Relaxed point defects in Zn2Ir5SiB2 (P4/mbm)

Each is one defect in a periodic cell, named by the atoms that it adds and removes. Nearby atoms may have rearranged, and its site needn't be the most stable one. Unless it was free, the lattice is the bulk crystal's, which may come from another functional.

One interstitial H atom (B12HIr30Si6Zn12), relaxed in r2SCAN with the lattice free:
61
Lattice="0 0 8.5866 9.3356 -0.0039 0 -0.0039 9.314 0" pbc="T T T"
Ir 4.642 0.031 1.426
Ir 7.415 0.749 1.426
Ir 0.752 1.908 1.426
Ir 5.396 2.748 1.426
Ir 2.74 3.95 1.426
Ir 9.325 4.665 1.426
Ir 6.577 5.382 1.426
Ir 3.962 6.594 1.426
H 0.909 7.177 1.426
Ir 8.513 7.407 1.426
Ir 1.913 8.55 1.426
Si 9.323 0.012 2.88
B 5.855 1.187 2.857
Zn 3.054 1.645 2.863
Zn 7.693 3.049 2.858
B 1.181 3.469 2.856
Si 4.676 4.653 2.858
B 8.141 5.831 2.871
Zn 6.251 7.686 2.875
B 3.485 8.131 2.868
Zn 1.769 6.123 2.977
Ir 4.655 0.016 4.289
Ir 7.411 0.749 4.289
Ir 0.753 1.907 4.288
Ir 5.395 2.743 4.288
Ir 2.752 3.927 4.292
Ir -0.002 4.654 4.289
Ir 6.594 5.373 4.291
Ir 3.981 6.582 4.297
Ir 8.569 7.403 4.287
Ir 1.91 8.545 4.284
B 5.852 1.19 5.719
Zn 3.037 1.614 5.719
Zn 7.699 3.041 5.719
B 1.188 3.472 5.719
Si 4.67 4.649 5.719
B 8.147 5.842 5.719
Zn 1.616 6.285 5.719
Zn 6.287 7.698 5.719
B 3.473 8.138 5.719
Si 9.329 9.309 5.719
Ir 4.655 0.016 7.149
Ir 7.411 0.749 7.149
Ir 0.753 1.907 7.15
Ir 2.752 3.927 7.146
Ir -0.002 4.654 7.15
Ir 6.594 5.373 7.147
Ir 3.981 6.582 7.142
Ir 5.395 2.743 7.15
Ir 8.569 7.403 7.152
Ir 1.91 8.545 7.155
Zn 1.769 6.123 8.462
Si 9.323 0.012 8.559
B 5.855 1.187 8.581
Zn 3.054 1.645 8.576
Zn 7.693 3.049 8.58
B 1.181 3.469 8.582
Si 4.676 4.653 8.58
B 8.141 5.831 8.568
Zn 6.251 7.686 8.564
B 3.485 8.131 8.57
